Relaxed structures: amorphous SiO2/HfO2 with an oxide layer of 75% Sn and 25% Tl

Each slab has the added oxide between SiO2 below and HfO2 above. Learned potentials melted, quenched and relaxed it. DFT then relaxed only its middle, for up to 12 steps.

A slab (Hf24O109Si24Sn6Tl2), relaxed in r2SCAN:
165
Lattice="10.5 0 0 0 10.5 0 0 0 29" pbc="T T F"
O 1.498 8.148 5.032
O 9.318 9.075 5.134
O 4.139 8.991 5.162
O 6.758 9.815 5.401
O 3.448 6.298 5.452
Si 2.994 7.885 5.635
Si 0.307 8.926 5.823
O 0.81 10.486 5.926
Si 5.265 9.789 6.088
Si 8.231 9.89 6.06
O 5.073 0.924 6.262
O 8.931 0.849 6.452
O 4.364 3.748 6.493
O 0.397 2.699 6.704
Si 3.603 5.219 6.713
Si 0.012 1.104 6.815
Si 4.455 2.186 7.099
O 2.082 4.79 7.143
O 2.825 8.132 7.243
O 10.45 8.149 7.242
O 2.952 1.601 7.298
O 5.263 8.869 7.465
O 8.076 9.159 7.493
Si 1.056 3.74 7.813
O 4.382 6.175 7.821
O 8.307 6.559 7.912
Si 4.171 7.804 8.101
Si 9.045 8.014 8.071
O 0.596 0.721 8.313
O 5.297 2.321 8.498
Si 2.056 1.378 8.631
O 6.665 4.502 8.613
O 10.365 4.466 8.62
O 1.822 2.937 9.017
Si 7.571 5.748 9.151
Si 6.199 3.199 9.533
O 9.409 8.229 9.609
O 3.821 8.147 9.656
O 2.732 0.587 9.823
O 6.594 6.739 10.022
O 7.379 2.282 10.23
Si 10.023 4.41 10.17
O 8.6 5.188 10.283
O 8.989 0.233 10.381
O 9.883 2.824 10.457
O 5.355 3.708 10.802
Si 9.051 9.19 10.847
Si 8.772 1.748 10.892
O 0.685 5.111 10.979
Si 3.6 8.383 11.247
O 7.566 8.768 11.335
Si 2.754 0.772 11.433
Si 6.598 7.473 11.463
O 3.482 9.886 11.837
O 3.596 2.046 11.861
O 2.228 7.696 11.861
O 4.998 7.802 11.883
O 10.276 8.928 11.88
O 1.252 0.902 12.048
O 3.35 4.7 12.021
Si 4.383 3.465 12.081
O 9.161 1.655 12.504
Sn 1.563 4.998 12.703
Si 0.835 8.052 12.702
O 6.986 6.716 12.845
Si 0.222 1.701 13.031
O 0.242 6.584 13.146
O 0.711 3.251 13.257
O 5.11 3.334 13.511
O 6.15 9.627 13.607
Sn 5.861 7.714 14.184
O 1.11 8.642 14.209
O 8.856 9.772 14.267
O 0.373 1.15 14.571
O 2.111 5.498 14.566
Si 7.326 9.854 14.733
Tl 7.372 4.62 14.973
O 4.753 6.403 15.009
Sn 4.518 2.127 15.109
Sn 0.491 6.679 15.317
O 7.11 0.837 15.449
O 9.872 5.093 15.491
Sn 10.478 9.849 15.511
Tl 0.493 3.287 15.625
O 6.888 8.566 15.701
O 9.744 8.005 16.197
O 5.354 3.545 16.314
Hf 3.497 5.531 16.254
O 8.954 2.686 16.364
O 2.432 3.601 16.394
Si 8.153 1.291 16.616
O 1.999 6.855 16.655
O 1.382 9.793 16.939
O 9.204 0.095 16.981
O 4.157 7.098 17.799
O 7.279 1.752 17.913
O 7.268 7.104 18.01
O 0.499 2.072 18.113
O 3.87 4.606 18.135
Hf 2.29 8.427 18.099
O 3.867 2.025 18.187
O 7.45 4.318 18.219
Hf 8.928 8.34 18.184
O 4.064 9.639 18.165
O 7.22 9.622 18.242
Hf 5.618 3.197 18.35
O 0.377 4.637 18.253
Hf 2.193 3.203 18.533
Hf 9.264 3.324 18.519
O 0.367 7.806 18.542
Sn 5.66 8.376 18.462
Hf 0.438 0.629 19.631
Hf 3.915 0.578 19.636
Hf 7.366 5.792 19.636
Hf 7.379 0.532 19.683
Hf 3.944 5.89 19.706
Hf 0.421 6.083 19.687
O 2.305 7.014 19.729
O 5.708 1.719 19.83
O 9.118 1.78 19.817
O 9.02 6.97 19.766
O 2.044 9.741 19.882
O 9.254 9.739 19.892
O 2.139 1.741 19.999
O 5.644 7.003 19.984
O 5.605 4.438 20.057
O 2.207 4.493 20.131
O 9.145 4.511 20.16
O 5.634 9.723 20.172
O 0.404 0.368 21.767
O 3.889 0.36 21.761
O 7.409 0.362 21.766
O 0.406 5.617 21.761
O 3.906 5.613 21.764
O 7.387 5.616 21.766
O 3.898 3.084 21.948
O 0.4 3.094 21.964
O 7.394 3.09 21.954
O 0.404 8.34 21.953
O 3.902 8.336 21.956
O 7.406 8.34 21.963
Hf 2.152 4.207 22.245
Hf 5.644 4.209 22.249
Hf 9.147 4.205 22.247
Hf 2.153 9.458 22.247
Hf 5.652 9.451 22.245
Hf 9.156 9.459 22.253
Hf 3.896 1.62 23.342
Hf 7.397 1.623 23.344
Hf 0.404 6.873 23.344
Hf 3.901 6.87 23.348
Hf 0.4 1.621 23.35
Hf 7.401 6.869 23.35
O 2.148 0.329 23.722
O 5.647 0.329 23.709
O 9.154 0.331 23.724
O 2.154 5.58 23.716
O 5.647 5.577 23.727
O 9.149 5.58 23.713
O 2.154 2.772 23.773
O 5.644 2.77 23.773
O 9.143 2.77 23.772
O 2.151 8.022 23.774
O 5.651 8.019 23.775
O 9.156 8.02 23.776

A slab (Hf24O109Si24Sn6Tl2), relaxed in r2SCAN:
165
Lattice="10.5 0 0 0 10.5 0 0 0 29" pbc="T T F"
O 9.98 6.447 5.027
O 8.835 9.25 5.048
O 1.002 4.284 5.374
O 8.344 1.584 5.455
Si 9.176 7.733 5.666
O 4.013 0.08 5.829
O 3.7 4.014 5.791
O 8.813 4.104 5.769
O 5.351 8.254 5.822
O 2.123 1.965 5.894
Si 10.143 5.045 5.868
O 7.734 7.048 5.858
Si 8.335 0.041 5.977
O 6.27 3.27 6.039
Si 2.203 3.553 6.199
Si 7.845 2.907 6.29
O 1.362 9.98 6.253
O 6.756 10.362 6.316
O 5.545 5.747 6.409
Si 5.262 9.753 6.445
Si 2.582 0.539 6.481
Si 6.294 7.138 6.539
Si 5.084 4.227 6.607
O 10.095 8.07 6.963
O 9.394 0.018 7.232
Si 0.196 9.522 7.318
O 10.331 5.324 7.47
O 1.98 3.914 7.787
O 7.871 2.614 7.905
O 4.989 9.603 8.032
O 2.798 0.661 8.081
O 6.611 7.559 8.086
O 4.756 4.007 8.177
Si 0.583 4.335 8.517
O 10.26 2.956 8.69
O 0.914 9.46 8.767
Si 6.003 8.76 9.036
Si 8.77 2.569 9.245
Si 2.09 10.421 9.342
Si 5.241 3.284 9.499
O 7.259 9.63 9.533
O 5.625 1.767 9.631
O 1.107 5.139 9.778
O 8.803 1.168 10.034
O 3.075 9.387 10.026
O 7.999 3.738 10.125
O 1.629 1.042 10.423
O 5.25 8.212 10.381
O 3.186 6.682 10.577
Si 8.02 10.405 10.739
Si 1.676 6.157 10.877
O 0.791 7.49 10.914
Si 3.699 8.204 10.892
O 5.068 3.833 10.968
O 8.736 6.197 11.015
Si 8.602 4.631 11.384
O 10.057 3.889 11.541
O 9.022 9.402 11.519
O 6.984 0.497 11.841
Sn 5.584 1.851 11.765
O 3.774 1.198 11.94
Si 2.181 1.281 11.942
Sn 9.705 7.65 12.021
O 1.645 5.312 12.282
O 3.288 8.551 12.424
O 1.633 2.678 12.566
Si 0.71 4.016 12.663
O 7.784 4.368 12.734
O 1.617 0.094 12.896
Tl 4.585 4.915 13.404
Si 2.149 9.158 13.431
O 0.835 8.177 13.535
O 5.794 2.501 13.595
O 9.303 6.742 13.742
O 0.023 4.196 14.109
O 4.8 7.544 14.388
Sn 8.553 4.926 14.534
O 6.735 5.765 14.817
O 8.14 0.352 15.047
O 2.681 9.33 14.957
Sn 6.863 1.852 15.111
Tl 0.105 1.806 15.23
Si 6.134 7.174 15.264
Sn 0.072 7.293 15.314
O 8.259 3.167 15.434
O 7.159 8.404 15.369
O 9.737 8.993 15.761
Sn 3.483 7.811 15.923
Si 8.215 9.489 15.947
O 1.857 6.606 15.97
O 9.293 5.97 16.172
O 5.501 1.162 16.26
O 5.28 6.987 16.669
O 7.935 9.883 17.515
O 3.196 7.842 17.907
O 7.257 4.807 18.025
O 0.249 2.167 18.098
O 3.626 2.339 18.149
O 0.337 4.905 18.08
O 0.21 7.425 18.09
O 3.645 10.33 18.065
Hf 5.294 1.082 18.225
O 7.326 1.929 18.2
O 3.805 5.221 18.19
O 7.384 7.319 18.201
O 0.344 10.205 18.154
Hf 9.061 6.036 18.323
Hf 1.934 6.139 18.407
Hf 9.12 0.873 18.5
Hf 5.709 6.044 18.479
Hf 1.983 0.903 18.569
O 5.691 9.896 19.398
Hf 7.285 3.442 19.602
Hf 0.277 3.564 19.62
Hf 7.352 8.732 19.587
Hf 0.278 8.751 19.619
Hf 3.763 8.882 19.571
Hf 3.769 3.672 19.656
O 9.01 4.636 19.819
O 5.585 4.634 19.943
O 2.006 4.7 19.91
O 8.98 9.941 19.901
O 5.47 2.153 20.028
O 5.435 7.427 19.991
O 2.049 9.948 19.986
O 9.058 2.139 20.099
O 1.971 2.172 20.115
O 2.015 7.399 20.059
O 9.082 7.381 20.072
O 0.263 3.299 21.733
O 3.761 3.297 21.737
O 7.266 3.302 21.739
O 0.268 8.548 21.746
O 3.776 8.551 21.744
O 7.272 8.553 21.749
O 0.268 0.774 21.928
O 3.768 0.775 21.934
O 7.268 0.778 21.94
O 0.268 6.027 21.932
O 3.768 6.028 21.931
O 7.267 6.028 21.939
Hf 2.017 1.892 22.218
Hf 5.517 1.893 22.225
Hf 9.019 1.893 22.221
Hf 2.018 7.143 22.226
Hf 5.519 7.144 22.231
Hf 9.019 7.147 22.231
Hf 0.265 4.557 23.316
Hf 3.764 4.557 23.318
Hf 7.266 4.558 23.323
Hf 0.27 9.811 23.324
Hf 3.769 9.809 23.326
Hf 7.269 9.81 23.33
O 2.016 0.461 23.749
O 2.014 3.268 23.687
O 5.515 3.268 23.692
O 9.017 3.269 23.69
O 2.016 5.707 23.747
O 2.021 8.519 23.695
O 5.519 8.521 23.7
O 9.02 8.52 23.703
O 5.516 0.46 23.754
O 9.023 0.461 23.751
O 5.513 5.707 23.754
O 9.018 5.708 23.751

A slab (Hf24O109Si24Sn6Tl2), relaxed in r2SCAN:
165
Lattice="10.5 0 0 0 10.5 0 0 0 29" pbc="T T F"
O 6.786 10.088 5.09
O 1.712 0.873 5.218
O 9.535 0.22 5.295
O 4.285 0.281 5.283
O 4.627 8.132 5.349
O 7.779 2.079 5.649
O 3.583 2.873 5.642
O 4.343 5.45 5.597
O 2.183 6.984 5.665
Si 5.308 9.598 5.701
Si 8.001 0.454 5.828
Si 3.167 1.306 5.851
Si 0.483 0.132 6.03
O 9.868 6.897 5.974
Si 3.774 6.914 6.061
O 8.024 4.979 6.241
O 0.832 9.074 6.303
Si 4.42 4.039 6.425
Si 0.841 7.464 6.453
Si 7.532 3.424 6.573
O 5.934 3.531 6.631
Si 8.569 6.41 6.864
O 7.524 7.674 7.106
O 5.565 9.463 7.298
O 7.997 10.326 7.357
O 0.487 0.898 7.477
O 3.092 1.121 7.456
O 3.866 6.94 7.705
O 8.294 2.97 7.925
O 3.903 4.361 7.939
Si 7.041 9.083 7.859
O 1.005 6.893 7.977
Si 1.804 0.98 8.422
O 9.058 6.115 8.374
Si 3.947 5.738 8.812
O 2.117 9.974 9.008
Si 10.316 6.846 9.069
O 6.77 8.672 9.401
Si 8.477 2.949 9.578
O 5.325 6.254 9.603
O 9.913 8.309 9.635
O 1.29 1.822 9.713
O 2.806 5.605 9.915
O 9.112 1.508 9.998
O 4.165 8.563 10.015
Si 5.582 7.802 10.125
O 9.7 3.875 10.218
O 7.088 3.26 10.316
Si 2.788 9.331 10.327
O 0.332 6.084 10.361
Si 0.061 1.333 10.717
O 1.696 8.33 11.002
Si 0.116 8.713 11.06
O 0.038 10.3 11.184
O 3.043 0.044 11.333
Si 0.01 4.802 11.251
O 4.162 3.934 11.424
Si 3.05 5.062 11.417
O 6.071 7.757 11.674
O 5.116 1.491 11.893
Sn 5.992 3.25 11.965
O 1.545 4.543 11.952
O 0.288 2.138 12.115
O 9.818 8.001 12.285
O 3.462 6.269 12.439
O 9.602 5.286 12.495
Si 3.853 0.712 12.552
Tl 6.956 10.184 12.923
O 6.349 4.903 13.001
Sn 5.344 6.524 12.998
O 2.703 1.688 13.274
Si 9.832 6.714 13.278
O 7.134 2.419 13.442
Si 1.075 1.749 13.508
O 4.463 10.165 13.6
O 0.809 6.647 13.937
O 0.493 0.441 14.213
O 0.873 3.152 14.436
Sn 1.694 5.009 14.44
O 8.684 6.815 14.393
O 5.785 7.41 14.741
Si 7.633 2.697 14.937
O 3.503 5.468 15.021
O 8.993 1.786 15.25
O 8.376 4.093 15.354
Tl 3.967 0.584 15.71
O 8.195 9.252 15.699
Sn 9.795 0.055 15.863
Hf 7.662 7.431 15.894
O 6.604 2.136 16.079
Hf 4.269 6.882 16.148
Hf 10.054 3.353 16.299
O 0.915 4.911 16.291
O 3.293 8.532 16.371
O 0.476 9.139 16.45
O 0.529 1.537 16.773
O 6.049 6.372 17.03
O 8.619 0.45 17.766
O 8.43 6.698 17.803
Hf 1.741 8.639 17.75
O 8.464 3.538 17.918
O 3.284 6.48 17.926
Hf 7.056 1.813 18.011
O 2.974 3.413 18.077
O 0.701 6.943 18.139
O 0.462 3.492 18.238
O 2.594 0.003 18.252
Sn 1.691 1.79 18.438
O 5.938 3.511 18.444
Hf 1.597 5.189 18.392
Sn 7.003 5.234 18.413
O 5.47 0.99 18.838
O 5.232 8.67 19.184
O 0.149 9.036 19.239
Hf 9.613 7.139 19.485
Hf 4.263 3.604 19.598
Hf 4.128 10.291 19.616
Hf 9.301 10.428 19.608
Hf 9.538 3.46 19.694
O 5.435 5.481 19.739
Hf 4.23 7.071 19.66
O 0.163 1.548 19.753
O 0.131 5.282 19.854
O 8.069 1.805 20.026
O 3.074 1.794 20.09
O 2.893 5.146 20.079
O 8.154 5.172 20.059
O 2.812 8.585 20.056
O 8.267 8.688 20.095
O 4.062 3.468 21.731
O 9.313 3.464 21.727
O 4.062 6.966 21.73
O 9.311 6.962 21.728
O 4.062 10.465 21.73
O 9.311 10.462 21.728
O 1.533 3.464 21.926
O 6.784 3.463 21.925
O 1.534 6.965 21.925
O 6.783 6.963 21.923
O 1.534 10.465 21.925
O 6.782 10.463 21.923
Hf 2.646 1.715 22.214
Hf 7.896 1.713 22.21
Hf 2.646 5.216 22.214
Hf 7.897 5.213 22.21
Hf 2.648 8.716 22.213
Hf 7.896 8.714 22.21
Hf 0.059 3.463 23.314
Hf 5.311 3.463 23.315
Hf 0.059 6.963 23.313
Hf 5.31 6.963 23.314
Hf 0.06 10.462 23.314
Hf 5.31 10.463 23.315
O 1.204 1.713 23.738
O 4.012 1.717 23.688
O 6.455 1.713 23.736
O 9.262 1.716 23.685
O 1.203 5.214 23.736
O 4.012 5.22 23.689
O 6.455 5.212 23.736
O 9.262 5.215 23.686
O 1.204 8.714 23.738
O 4.013 8.716 23.689
O 6.456 8.713 23.733
O 9.262 8.714 23.685

A slab (Hf24O109Si24Sn6Tl2), relaxed in r2SCAN:
165
Lattice="10.5 0 0 0 10.5 0 0 0 29" pbc="T T F"
O 10.209 9.089 5.181
O 5.078 9.391 5.246
O 7.659 10.104 5.172
O 9.969 1.146 5.269
O 5.818 1.536 5.286
O 4.571 6.675 5.362
O 2.568 8.235 5.381
O 1.618 2.688 5.532
Si 6.171 0 5.747
O 4.926 4.071 5.733
Si 9.177 10.267 5.702
O 2.42 5.132 5.773
Si 4.148 8.184 5.836
O 7.561 3.459 5.921
Si 1.2 8.951 5.896
O 1.77 10.483 5.907
Si 0.911 1.338 6.038
Si 6.017 2.934 6.125
Si 4.015 5.354 6.15
Si 1.333 4.062 6.366
O 10.188 4.301 6.373
Si 8.727 3.839 7.01
O 0.701 8.116 7.2
O 9.097 10.41 7.342
O 6.209 0.022 7.377
O 4.386 8.223 7.458
O 0.667 1.459 7.637
O 5.759 2.565 7.696
O 4.184 5.686 7.759
O 1.819 3.884 7.888
O 8.077 5.046 7.871
O 8.884 2.545 7.983
Si 9.695 1.157 8.228
Si 5.887 1.155 8.487
Si 4.749 7.035 8.519
O 6.361 6.863 8.729
Si 0.97 7.788 8.734
O 1.293 6.222 8.906
Si 7.336 5.639 9.163
O 2.197 8.752 9.19
Si 1.749 4.705 9.266
O 4.609 0.828 9.504
O 7.123 1.275 9.566
O 10.241 8.179 9.732
O 9.932 0.774 9.754
O 6.376 4.612 9.981
O 4.053 7.194 9.954
O 0.611 3.927 10.115
O 3.071 4.761 10.197
O 8.555 6.003 10.164
Si 2.955 8.238 10.532
Si 4.438 0.351 11.092
Si 7.088 1.334 11.195
O 3.844 9.351 11.226
Si 9.98 0.774 11.35
Si 0.062 8.26 11.324
O 1.645 7.821 11.473
Si 6.312 4.307 11.572
O 5.961 0.297 11.674
Si 0.558 3.658 11.715
Si 8.827 5.814 11.749
O 6.888 2.817 11.785
Si 3.289 4.882 11.823
O 8.454 0.82 11.871
O 0.252 2.064 11.945
O 10.473 9.802 11.856
O 3.547 1.183 12.132
O 4.794 4.277 12.115
O 9.526 7.273 12.137
O 9.811 4.604 12.183
O 7.328 5.39 12.334
O 1.973 4.079 12.374
O 3.392 6.339 12.488
O 2.077 9.319 13.909
Sn 3.176 0.522 14.036
Sn 2.638 7.388 14.041
O 1.037 6.299 14.183
Tl 8.485 9.731 14.195
O 2.276 2.218 14.304
O 5.01 10.416 14.641
O 4.518 7.344 14.73
O 10.48 0.571 15.271
Tl 5.731 5.291 15.277
O 10.223 3.904 15.373
Hf 0.948 2.389 15.696
O 7.075 7.854 15.748
Sn 5.349 8.821 15.722
Hf 0.588 5.598 15.95
O 2.501 0.334 16.123
O 2.203 7.801 16.125
O 9.97 7.817 16.091
Sn 0.848 9.427 16.075
O 2.146 4.265 16.194
Sn 8.345 7.592 17.373
O 9.498 5.633 17.505
O 4.502 9.076 17.51
O 9.88 10.02 17.641
O 1.517 2.269 17.761
O 4.049 2.44 17.779
O 9.411 2.441 17.844
O 4.123 5.879 17.775
O 7.019 5.923 17.833
O 6.93 2.407 17.944
O 1.532 5.978 17.926
O 7.277 9.407 17.909
Hf 2.923 0.728 18.082
Hf 2.945 4.169 18.077
Hf 2.917 7.568 18.138
O 1.807 9.373 18.07
Hf 8.196 4.125 18.247
Hf 8.299 0.729 18.296
O 9.583 7.729 19.088
O 4.47 0.516 19.395
Hf 0.277 2.426 19.413
Sn 5.475 2.362 19.369
Hf 5.589 5.948 19.361
Hf 0.173 5.986 19.39
Hf 5.731 9.275 19.351
Hf 0.272 9.456 19.406
O 4.481 4.141 19.57
O 4.359 7.684 19.587
O 1.675 4.094 19.743
O 9.621 4.212 19.669
O 6.922 0.627 19.844
O 1.665 0.731 19.799
O 9.588 0.699 19.825
O 6.968 4.239 19.841
O 1.573 7.625 19.851
O 6.862 7.627 19.882
O 0.498 2.407 21.492
O 5.748 2.409 21.496
O 0.503 5.91 21.494
O 5.751 5.908 21.495
O 0.501 9.412 21.494
O 5.751 9.411 21.496
O 3.026 2.409 21.694
O 8.277 2.408 21.691
O 3.03 5.907 21.692
O 8.279 5.909 21.689
O 3.029 9.409 21.692
O 8.278 9.409 21.698
Hf 1.915 0.658 21.977
Hf 7.166 0.658 21.981
Hf 1.916 4.159 21.979
Hf 7.165 4.158 21.978
Hf 1.918 7.658 21.978
Hf 7.167 7.658 21.98
Hf 4.501 2.408 23.083
Hf 9.753 2.407 23.079
Hf 4.503 5.907 23.082
Hf 9.752 5.907 23.079
Hf 4.503 9.409 23.081
Hf 9.755 9.407 23.083
O 0.548 4.158 23.449
O 0.551 0.659 23.451
O 3.358 0.659 23.505
O 5.799 0.66 23.454
O 8.609 0.66 23.507
O 3.357 4.159 23.507
O 5.799 4.157 23.452
O 8.607 4.158 23.502
O 0.55 7.66 23.45
O 3.359 7.659 23.504
O 5.8 7.657 23.452
O 8.609 7.656 23.506

A slab (Hf24O109Si24Sn6Tl2), relaxed in r2SCAN:
165
Lattice="10.5 0 0 0 10.5 0 0 0 30" pbc="T T F"
O 7.376 3.233 5.303
O 6.539 0.26 5.711
Si 7.037 1.801 6.088
O 9.09 5.178 6.203
Si 7.638 4.477 6.344
O 6.461 5.6 6.257
O 8.537 1.467 6.616
O 4.227 7.091 6.717
O 10.352 9.984 6.673
O 5.668 2.308 6.828
O 6.605 8.215 6.776
O 0.634 2.072 6.896
O 10.481 7.232 6.931
Si 6.073 9.755 6.928
Si 5.798 6.813 7.086
O 4.453 9.65 7.065
Si 9.944 0.983 7.202
O 2.06 8.692 7.198
O 3.15 3.108 7.293
O 0.946 4.693 7.305
Si 10.15 5.696 7.328
Si 0.469 8.68 7.448
Si 3.575 8.362 7.535
Si 1.544 3.213 7.634
O 7.687 3.846 7.842
Si 4.573 2.698 7.954
O 6.627 10.364 8.343
O 5.784 6.479 8.693
O 9.738 0.863 8.803
O 9.519 5.755 8.822
O 4.537 1.378 8.91
O 5.279 3.87 8.868
O 0.088 8.867 9.03
O 3.736 7.984 9.124
O 1.504 2.949 9.222
Si 6.876 3.673 9.226
Si 5.978 0.838 9.475
O 6.956 2.123 9.699
Si 4.587 6.735 9.806
Si 10.495 10.338 9.823
O 1.429 0.568 10.261
O 7.661 4.567 10.315
O 3.644 5.472 10.306
Si 8.833 5.721 10.266
Si 1.673 2.171 10.598
O 5.913 0.064 10.88
O 8.053 6.995 10.892
O 3.073 2.873 11.123
O 10.169 5.432 11.124
O 5.372 7.101 11.147
O 9.568 10.193 11.115
Si 3.288 4.45 11.548
O 0.575 2.565 11.725
Si 6.787 7.186 11.923
O 1.946 4.998 12.282
Si 0.659 5.981 12.277
O 1.277 7.485 12.254
Si 6.328 10.188 12.413
O 6.796 8.655 12.52
O 4.447 4.407 12.705
Si 9.298 10.335 12.711
O 7.758 0.341 12.884
O 6.878 6.169 13.182
Si 0.6 2.209 13.322
O 9.999 8.995 13.329
O 5.08 10.469 13.349
Si 1.098 8.627 13.428
O 2.164 9.8 13.403
O 10.122 0.966 13.483
O 10.121 5.878 13.527
Sn 8.597 4.181 13.656
O 2.106 2.007 13.847
Si 4.508 3.927 14.25
Sn 3.493 0.641 14.277
O 10.454 3.349 14.275
O 4.602 2.365 14.586
O 1.239 7.82 14.905
O 3.289 4.566 15.18
O 5.748 4.591 15.16
Sn 6.707 6.515 15.197
O 8.273 7.878 15.213
O 8.384 5.233 15.418
Sn 9.895 6.655 15.398
O 4.596 7.302 15.495
Sn 2.759 6.51 15.933
O 0.997 5.468 16.028
O 3.453 10.025 15.956
Tl 1.237 3.295 16.233
O 10.084 9.774 16.398
O 6.565 9.729 16.608
O 1.93 1.57 16.772
Sn 1.464 9.668 16.755
Tl 7.156 1.74 17.068
Hf 4.747 4.168 17.061
O 6.611 7.218 17.076
Hf 4.972 8.773 17.128
O 9.901 7.291 17.247
Hf 8.381 8.876 17.224
O 2.564 7.998 17.339
O 4.445 2.38 17.653
O 3.457 5.589 17.661
O 6.052 4.733 18.233
O 8.378 0.014 18.436
O 4.513 10.219 18.568
O 1.638 10.338 18.614
Hf 3.108 1.307 18.669
O 8.478 5.163 18.817
O 1.073 5.371 18.874
Hf 6.725 6.385 19.1
O 5.132 7.781 19.104
O 8.227 7.848 19.099
Hf 9.895 6.563 19.173
Hf 2.646 6.702 19.364
O 2.384 2.781 19.646
O 0.847 7.858 19.694
O 7.468 2.372 19.861
Hf 8.3 0.636 20.255
O 10.036 2.927 20.406
Hf 4.757 9.419 20.436
Hf 8.346 4.015 20.49
Hf 1.185 4.064 20.494
Hf 1.397 9.578 20.515
O 3.083 8.265 20.593
O 3.154 0.292 20.773
O 2.825 5.475 20.848
O 10.167 0.076 20.914
O 6.813 5.547 20.879
O 6.528 10.412 20.866
O 10.01 5.505 20.957
O 1.333 4.192 22.584
O 4.827 4.193 22.583
O 8.33 4.198 22.578
O 1.328 9.444 22.581
O 4.836 9.445 22.579
O 8.326 9.446 22.581
O 1.329 1.468 22.781
O 4.833 1.469 22.774
O 8.331 1.474 22.765
O 1.333 6.718 22.776
O 4.83 6.72 22.772
O 8.33 6.721 22.773
Hf 3.08 0.356 23.064
Hf 6.582 0.353 23.063
Hf 10.078 0.356 23.064
Hf 3.081 5.603 23.068
Hf 6.579 5.605 23.063
Hf 10.08 5.607 23.064
Hf 1.33 2.942 24.168
Hf 4.832 2.938 24.165
Hf 8.33 2.94 24.16
Hf 1.33 8.19 24.164
Hf 4.832 8.19 24.163
Hf 8.329 8.19 24.165
O 3.08 4.231 24.542
O 6.579 4.23 24.534
O 10.079 4.233 24.535
O 3.08 9.483 24.532
O 6.58 9.482 24.539
O 10.075 9.483 24.536
O 3.082 1.791 24.591
O 6.585 1.789 24.588
O 10.075 1.792 24.591
O 3.082 7.042 24.591
O 6.579 7.039 24.59
O 10.08 7.042 24.59
